Relaxed structures from a DFT study of Ge on Ga's site next to a vacancy of Ga in GaN (P63mc)

They can include metastable forms and reference structures, such as a clean host or a free molecule. Learned potentials proposed many of the starting structures, and made any amorphous part.

A periodic cell (Ga148GeN150, charge -1, net moment 1 μB), relaxed in r2SCAN:
299
Lattice="15.919 0 0 -7.9595 13.7863 0 0 0 15.5531" pbc="T T T"
Ge 0.008 1.843 0.046
Ga 3.183 1.844 0.02
Ga 6.369 1.836 0.003
Ga 9.57 1.832 0.015
Ga -1.611 4.591 0.008
Ga 1.596 4.593 0.02
Ga 4.777 4.597 0.005
Ga 7.965 4.593 0.005
Ga 11.151 4.589 0.015
Ga -3.184 7.35 0.002
Ga 0 7.353 0.005
Ga 3.183 7.356 0.003
Ga 6.368 7.359 0.005
Ga 9.553 7.354 0.004
Ga -4.778 10.112 0.002
Ga -1.591 10.111 0.002
Ga 1.595 10.114 0.004
Ga 4.779 10.13 0.015
Ga 7.958 10.12 0.015
Ga -6.381 12.854 0.008
Ga -3.184 12.867 0.005
Ga 0.004 12.868 0.004
Ga 3.193 12.873 0.009
Ga 12.746 1.843 0.084
Ga 6.377 12.875 0.084
N 0.168 1.936 1.829
N 12.617 1.912 1.938
N -1.594 4.606 1.949
N 6.372 12.729 1.938
N -6.359 12.861 1.949
N 3.212 1.831 1.958
N 6.366 1.836 1.953
N 9.524 1.831 1.959
N 1.599 4.624 1.958
N 4.775 4.595 1.955
N 7.958 4.596 1.956
N 11.133 4.627 1.959
N -3.182 7.358 1.953
N -0.002 7.359 1.955
N 3.181 7.353 1.953
N 6.366 7.352 1.956
N 9.552 7.354 1.954
N -4.77 10.11 1.953
N -1.592 10.11 1.953
N 1.585 10.109 1.955
N 4.755 10.09 1.959
N 7.981 10.086 1.959
N -3.18 12.863 1.955
N -0.005 12.863 1.955
N 3.174 12.862 1.955
Ga 1.568 0.92 2.564
Ga 4.783 0.916 2.594
Ga 7.958 0.918 2.591
Ga 11.179 0.929 2.58
Ga 12.734 3.645 2.582
Ga -0.012 3.657 2.564
Ga 3.175 3.672 2.585
Ga 6.368 3.675 2.589
Ga 9.563 3.669 2.582
Ga -1.593 6.431 2.59
Ga 1.592 6.442 2.594
Ga 4.774 6.436 2.589
Ga 7.96 6.435 2.589
Ga 11.141 6.439 2.592
Ga -3.183 9.192 2.592
Ga -0.001 9.194 2.593
Ga 3.181 9.191 2.591
Ga 6.366 9.205 2.582
Ga 9.554 9.187 2.592
Ga -4.779 11.949 2.59
Ga -1.591 11.946 2.593
Ga 1.599 11.952 2.591
Ga 4.802 11.975 2.58
Ga 7.931 11.964 2.582
N 1.593 0.918 4.525
N 4.777 0.916 4.549
N 7.95 0.916 4.549
N 11.123 0.913 4.548
N 0 3.678 4.525
N 3.182 3.676 4.542
N 6.365 3.675 4.546
N 9.549 3.677 4.544
N 12.728 3.692 4.548
N -1.593 6.434 4.546
N 1.589 6.437 4.549
N 4.773 6.433 4.546
N 7.959 6.434 4.546
N 11.142 6.441 4.549
N -3.184 9.191 4.547
N -0.003 9.191 4.548
N 3.176 9.185 4.549
N 6.366 9.189 4.544
N 9.556 9.187 4.549
N -4.776 11.948 4.546
N -1.594 11.946 4.548
N 1.586 11.945 4.549
N 4.76 11.935 4.548
N 7.969 11.935 4.548
N 14.318 0.914 4.789
Ga 3.181 1.835 5.171
Ga 6.365 1.837 5.185
Ga 9.544 1.836 5.177
Ga 0.022 1.851 5.158
Ga 12.697 1.855 5.153
Ga -1.595 4.59 5.173
Ga 1.588 4.596 5.171
Ga 4.773 4.594 5.18
Ga 7.959 4.594 5.179
Ga 11.14 4.6 5.178
Ga -3.185 7.352 5.183
Ga -0.003 7.353 5.183
Ga 3.181 7.352 5.185
Ga 6.366 7.354 5.179
Ga 9.55 7.353 5.185
Ga -4.777 10.11 5.183
Ga -1.593 10.11 5.185
Ga 1.59 10.11 5.183
Ga 4.77 10.106 5.177
Ga 7.961 10.105 5.178
Ga 6.363 12.826 5.153
Ga -6.375 12.868 5.173
Ga -3.186 12.865 5.183
Ga -0.001 12.866 5.183
Ga 3.183 12.868 5.179
N 0.007 1.843 7.133
N 3.183 1.837 7.13
N 6.365 1.839 7.14
N 9.545 1.839 7.137
N 12.722 1.844 7.134
N -1.592 4.596 7.133
N 1.591 4.596 7.13
N 4.774 4.595 7.137
N 7.957 4.596 7.137
N 11.139 4.599 7.138
N -3.185 7.353 7.139
N -0.001 7.353 7.139
N 3.182 7.351 7.14
N 6.366 7.351 7.137
N 9.549 7.352 7.14
N -4.776 10.109 7.139
N -1.593 10.11 7.14
N 1.59 10.109 7.14
N 4.773 10.104 7.137
N 7.96 10.105 7.138
N -6.367 12.868 7.133
N -3.185 12.867 7.139
N -0.003 12.867 7.14
N 3.18 12.866 7.139
N 6.366 12.853 7.134
Ga 14.321 0.916 7.745
Ga 1.592 0.918 7.768
Ga 4.773 0.919 7.773
Ga 7.958 0.919 7.776
Ga 11.139 0.919 7.771
Ga -0.002 3.678 7.768
Ga 3.181 3.675 7.769
Ga 6.366 3.677 7.775
Ga 9.549 3.676 7.773
Ga 12.732 3.677 7.769
Ga -1.593 6.432 7.773
Ga 1.591 6.432 7.773
Ga 4.775 6.433 7.775
Ga 7.957 6.433 7.775
Ga 11.141 6.433 7.776
Ga -3.185 9.191 7.777
Ga -0.001 9.191 7.777
Ga 3.183 9.19 7.776
Ga 6.366 9.19 7.773
Ga 9.55 9.19 7.776
Ga -4.778 11.948 7.773
Ga -1.593 11.948 7.777
Ga 1.591 11.948 7.775
Ga 4.773 11.945 7.771
Ga 7.958 11.946 7.769
N 1.593 0.918 9.724
N 4.774 0.92 9.729
N 7.958 0.919 9.731
N 11.142 0.92 9.727
N 14.325 0.919 9.71
N 0 3.678 9.724
N 3.183 3.676 9.727
N 6.367 3.677 9.731
N 9.55 3.677 9.728
N 12.735 3.677 9.727
N -1.593 6.434 9.728
N 1.591 6.433 9.729
N 4.775 6.433 9.731
N 7.958 6.433 9.731
N 11.142 6.434 9.73
N -3.184 9.191 9.731
N -0.001 9.191 9.731
N 3.183 9.191 9.731
N 6.366 9.19 9.728
N 9.551 9.191 9.73
N -4.776 11.948 9.728
N -1.593 11.948 9.731
N 1.59 11.948 9.729
N 4.775 11.948 9.727
N 7.959 11.948 9.727
Ga -0.005 1.836 10.348
Ga 3.183 1.838 10.366
Ga 6.368 1.838 10.369
Ga 9.553 1.838 10.37
Ga 12.738 1.836 10.363
Ga -1.594 4.595 10.364
Ga 1.591 4.595 10.366
Ga 4.775 4.595 10.369
Ga 7.96 4.595 10.371
Ga 11.142 4.594 10.368
Ga -3.185 7.352 10.369
Ga -0.001 7.353 10.367
Ga 3.183 7.354 10.369
Ga 6.367 7.354 10.371
Ga 9.55 7.353 10.37
Ga -4.777 10.11 10.369
Ga -1.592 10.11 10.37
Ga 1.592 10.111 10.37
Ga 4.776 10.112 10.37
Ga 7.958 10.11 10.368
Ga -6.369 12.866 10.364
Ga -3.185 12.867 10.367
Ga 0.001 12.868 10.37
Ga 3.184 12.868 10.367
Ga 6.366 12.871 10.363
N 0 1.839 12.302
N 3.181 1.838 12.323
N 6.367 1.838 12.323
N 9.555 1.838 12.321
N 12.744 1.836 12.318
N -1.59 4.595 12.318
N 1.59 4.594 12.323
N 4.774 4.595 12.323
N 7.96 4.595 12.324
N 11.144 4.594 12.319
N -3.183 7.352 12.322
N 0 7.353 12.32
N 3.183 7.353 12.323
N 6.367 7.354 12.324
N 9.551 7.353 12.322
N -4.776 10.111 12.322
N -1.592 10.11 12.322
N 1.592 10.111 12.322
N 4.777 10.114 12.321
N 7.959 10.112 12.319
N -6.368 12.87 12.318
N -3.184 12.868 12.32
N 0.001 12.868 12.322
N 3.185 12.868 12.315
N 6.369 12.877 12.318
Ga 1.584 0.921 12.94
Ga -0.003 3.67 12.94
Ga 4.776 0.918 12.962
Ga 7.964 0.92 12.965
Ga 11.15 0.919 12.968
Ga 14.334 0.924 12.965
Ga 3.183 3.677 12.964
Ga 6.369 3.676 12.964
Ga 9.555 3.674 12.968
Ga 12.734 3.672 12.966
Ga -1.592 6.433 12.96
Ga 1.591 6.435 12.962
Ga 4.776 6.435 12.964
Ga 7.96 6.434 12.965
Ga 11.143 6.431 12.964
Ga -3.184 9.191 12.962
Ga 0.002 9.192 12.962
Ga 3.187 9.195 12.965
Ga 6.367 9.195 12.968
Ga 9.548 9.193 12.964
Ga -4.777 11.95 12.96
Ga -1.59 11.95 12.962
Ga 1.596 11.951 12.964
Ga 4.778 11.955 12.968
Ga 7.955 11.95 12.966
N 1.545 0.943 14.909
N 4.764 0.92 14.913
N 7.962 0.92 14.914
N 11.163 0.917 14.905
N 14.394 0.958 14.931
N -0.003 3.625 14.909
N 3.18 3.675 14.916
N 6.367 3.676 14.915
N 9.555 3.674 14.917
N 12.74 3.677 14.902
N -1.585 6.427 14.911
N 1.586 6.424 14.913
N 4.774 6.434 14.915
N 7.959 6.434 14.916
N 11.145 6.433 14.913
N -3.183 9.192 14.914
N 0.001 9.19 14.914
N 3.185 9.194 14.914
N 6.367 9.196 14.917
N 9.551 9.193 14.913
N -1.592 11.95 14.914
N 1.593 11.949 14.914
N -4.779 11.958 14.911
N 4.783 11.967 14.905
N 7.962 11.952 14.902

A periodic cell (Ga148GeN150, charge -2), relaxed in r2SCAN:
299
Lattice="15.919 0 0 -7.9595 13.7863 0 0 0 15.5531" pbc="T T T"
Ge 0.003 1.841 0.037
Ga 3.176 1.842 0.023
Ga 6.368 1.835 0.006
Ga 9.573 1.83 0.017
Ga -1.613 4.587 0.007
Ga 1.591 4.589 0.023
Ga 4.775 4.596 0.008
Ga 7.965 4.592 0.007
Ga 11.153 4.586 0.017
Ga -3.185 7.349 0.004
Ga -0.002 7.352 0.007
Ga 3.18 7.356 0.006
Ga 6.366 7.361 0.007
Ga 9.553 7.354 0.006
Ga -4.781 10.112 0.003
Ga -1.592 10.111 0.003
Ga 1.594 10.114 0.005
Ga 4.778 10.135 0.017
Ga 7.955 10.125 0.017
Ga -6.386 12.855 0.006
Ga -3.186 12.868 0.007
Ga 0.003 12.869 0.005
Ga 3.194 12.874 0.005
Ga 12.736 1.845 0.065
Ga 6.373 12.866 0.065
N 0.182 1.944 1.81
N 12.589 1.926 1.898
N -1.595 4.604 1.945
N 6.37 12.698 1.898
N -6.362 12.862 1.945
N 3.173 12.862 1.949
N 3.209 1.829 1.96
N 6.363 1.836 1.954
N 9.518 1.829 1.958
N 1.595 4.623 1.96
N 4.773 4.595 1.956
N 7.957 4.595 1.956
N 11.132 4.63 1.959
N -3.183 7.358 1.954
N -0.004 7.358 1.956
N 3.178 7.351 1.954
N 6.365 7.352 1.956
N 9.552 7.354 1.955
N -4.771 10.11 1.954
N -1.594 10.11 1.954
N 1.583 10.108 1.956
N 4.75 10.087 1.958
N 7.983 10.084 1.958
N -3.182 12.862 1.956
N -0.006 12.862 1.956
Ga 1.555 0.919 2.574
Ga 4.778 0.916 2.596
Ga 7.957 0.918 2.594
Ga 11.192 0.931 2.581
Ga -0.02 3.646 2.574
Ga 12.737 3.629 2.585
Ga 3.17 3.669 2.587
Ga 6.367 3.674 2.59
Ga 9.567 3.665 2.582
Ga -1.595 6.425 2.592
Ga 1.59 6.438 2.597
Ga 4.773 6.436 2.59
Ga 7.96 6.435 2.59
Ga 11.14 6.436 2.595
Ga -3.184 9.191 2.593
Ga -0.002 9.193 2.594
Ga 3.181 9.191 2.594
Ga 6.365 9.211 2.582
Ga 9.551 9.188 2.595
Ga -1.592 11.947 2.594
Ga -4.786 11.952 2.592
Ga 1.602 11.955 2.591
Ga 4.81 11.985 2.581
Ga 7.919 11.974 2.585
N 1.593 0.922 4.528
N 11.13 0.917 4.546
N 0.002 3.677 4.528
N 3.183 3.677 4.544
N 6.365 3.676 4.546
N 9.548 3.677 4.544
N 12.729 3.688 4.546
N -1.593 6.434 4.547
N 4.773 6.433 4.546
N 7.958 6.434 4.546
N -3.184 9.191 4.548
N -0.003 9.191 4.549
N 6.366 9.189 4.544
N -4.777 11.949 4.547
N -1.594 11.947 4.549
N 1.587 11.946 4.548
N 4.766 11.939 4.546
N 7.965 11.938 4.546
N 4.776 0.918 4.551
N 7.951 0.918 4.55
N 1.59 6.436 4.551
N 11.141 6.439 4.551
N 3.177 9.186 4.55
N 9.554 9.187 4.551
N 14.328 0.92 4.739
Ga 12.766 1.818 5.138
Ga 6.364 12.905 5.138
Ga -0.038 1.817 5.152
Ga 3.171 1.834 5.172
Ga 6.366 1.837 5.185
Ga 9.559 1.833 5.174
Ga -1.595 4.578 5.17
Ga 1.58 4.588 5.172
Ga 4.771 4.594 5.18
Ga 7.962 4.593 5.178
Ga 11.149 4.59 5.176
Ga -3.185 7.349 5.182
Ga -0.004 7.35 5.183
Ga 3.181 7.353 5.185
Ga 6.366 7.358 5.178
Ga 9.55 7.353 5.184
Ga -4.78 10.112 5.182
Ga -1.594 10.11 5.184
Ga 1.592 10.113 5.182
Ga 4.774 10.121 5.174
Ga 7.956 10.119 5.176
Ga -6.385 12.874 5.17
Ga -3.189 12.867 5.183
Ga 0.002 12.868 5.182
Ga 3.195 12.875 5.173
N 3.189 1.838 7.133
N 6.365 1.839 7.141
N 9.541 1.839 7.136
N 12.705 1.855 7.149
N -1.592 4.597 7.134
N 1.594 4.601 7.133
N 4.775 4.596 7.138
N 7.956 4.596 7.137
N 11.137 4.602 7.137
N -3.185 7.354 7.139
N -0.002 7.354 7.14
N 3.183 7.351 7.141
N 6.366 7.351 7.137
N 9.549 7.352 7.141
N -4.776 10.109 7.139
N -1.594 10.11 7.14
N 1.589 10.109 7.139
N 4.77 10.102 7.136
N 7.961 10.102 7.137
N 6.366 12.834 7.149
N -6.367 12.868 7.134
N -3.184 12.866 7.14
N -0.004 12.866 7.139
N 3.18 12.866 7.138
N 0.028 1.855 7.154
Ga 14.323 0.918 7.689
Ga 1.59 0.923 7.769
Ga 4.773 0.92 7.772
Ga 7.959 0.92 7.773
Ga 11.144 0.924 7.768
Ga 0.001 3.674 7.769
Ga 3.179 3.675 7.768
Ga 6.366 3.677 7.774
Ga 9.551 3.675 7.769
Ga 12.73 3.671 7.767
Ga -1.594 6.428 7.77
Ga 1.591 6.432 7.772
Ga 4.775 6.434 7.774
Ga 7.957 6.433 7.774
Ga 11.141 6.432 7.773
Ga -3.186 9.191 7.776
Ga -0.001 9.191 7.775
Ga 3.184 9.191 7.773
Ga 6.365 9.193 7.769
Ga 9.548 9.191 7.773
Ga -1.593 11.949 7.775
Ga 4.779 11.947 7.768
Ga 7.952 11.948 7.767
Ga -4.782 11.951 7.77
Ga 1.595 11.951 7.771
N 1.599 0.916 9.729
N 4.775 0.92 9.73
N 7.956 0.919 9.73
N 11.136 0.918 9.729
N 14.325 0.919 9.692
N 0 3.685 9.729
N 3.183 3.677 9.728
N 6.366 3.677 9.731
N 9.548 3.677 9.727
N 12.733 3.683 9.73
N -1.593 6.438 9.727
N 1.591 6.435 9.73
N 4.775 6.433 9.731
N 7.957 6.433 9.731
N 11.141 6.436 9.729
N -3.185 9.191 9.731
N -0.002 9.191 9.731
N 3.181 9.19 9.73
N 6.366 9.189 9.726
N 9.551 9.19 9.729
N -4.774 11.946 9.727
N -1.593 11.948 9.731
N 1.587 11.946 9.726
N 4.77 11.944 9.729
N 7.964 11.945 9.73
Ga -0.01 1.833 10.332
Ga 12.742 1.833 10.345
Ga 6.366 12.877 10.345
Ga 3.182 1.838 10.365
Ga 6.367 1.838 10.369
Ga 9.552 1.838 10.366
Ga -1.595 4.597 10.361
Ga 1.59 4.595 10.366
Ga 4.774 4.595 10.369
Ga 7.96 4.595 10.37
Ga 11.142 4.594 10.365
Ga -3.186 7.352 10.367
Ga -0.002 7.353 10.367
Ga 3.182 7.354 10.369
Ga 6.367 7.355 10.37
Ga 9.55 7.353 10.369
Ga -4.778 10.11 10.367
Ga -1.593 10.11 10.369
Ga 1.592 10.112 10.368
Ga 4.775 10.112 10.366
Ga 7.957 10.111 10.365
Ga -6.369 12.866 10.361
Ga -3.186 12.867 10.367
Ga 0.001 12.868 10.368
Ga 3.182 12.867 10.361
N 0 1.839 12.292
N 3.182 1.839 12.323
N 6.366 1.838 12.323
N 9.55 1.84 12.317
N 12.741 1.836 12.307
N -1.59 4.598 12.315
N 1.591 4.595 12.323
N 4.773 4.595 12.324
N 7.959 4.595 12.324
N 11.14 4.596 12.316
N -3.185 7.353 12.321
N -0.001 7.354 12.321
N 3.182 7.353 12.323
N 6.366 7.353 12.324
N 9.55 7.353 12.322
N -4.777 10.111 12.321
N -1.593 10.11 12.323
N 1.591 10.11 12.321
N 4.776 10.109 12.317
N 7.958 10.108 12.316
N -6.365 12.869 12.314
N -3.184 12.868 12.321
N -0.001 12.868 12.321
N 3.179 12.866 12.308
N 6.368 12.875 12.307
Ga 1.581 0.92 12.933
Ga -0.005 3.668 12.934
Ga 4.774 0.919 12.963
Ga 7.964 0.92 12.965
Ga 11.149 0.917 12.956
Ga 14.333 0.923 12.952
Ga 3.182 3.676 12.966
Ga 6.368 3.676 12.965
Ga 9.554 3.674 12.968
Ga 12.733 3.672 12.955
Ga -1.593 6.432 12.961
Ga 1.59 6.434 12.963
Ga 4.775 6.435 12.965
Ga 7.959 6.434 12.966
Ga 11.142 6.43 12.965
Ga -3.186 9.191 12.963
Ga 0.001 9.192 12.963
Ga 3.186 9.195 12.965
Ga 6.366 9.196 12.968
Ga 9.547 9.193 12.965
Ga -4.778 11.95 12.961
Ga -1.591 11.95 12.963
Ga 1.596 11.951 12.964
Ga 4.776 11.955 12.956
Ga 7.954 11.95 12.955
N 1.544 0.941 14.9
N 4.762 0.92 14.914
N 7.96 0.92 14.914
N 11.154 0.912 14.888
N 14.391 0.957 14.915
N -0.005 3.626 14.9
N 3.178 3.674 14.917
N 6.365 3.675 14.916
N 9.554 3.673 14.916
N 12.738 3.684 14.887
N -1.586 6.427 14.912
N 1.584 6.423 14.914
N 4.773 6.434 14.916
N 7.958 6.434 14.916
N 11.143 6.433 14.913
N -3.185 9.191 14.914
N -0.001 9.19 14.914
N 3.183 9.192 14.914
N 6.365 9.197 14.916
N 9.55 9.192 14.913
N -1.594 11.949 14.914
N 1.589 11.948 14.912
N 7.967 11.949 14.887
N -4.779 11.958 14.911
N 4.775 11.962 14.889
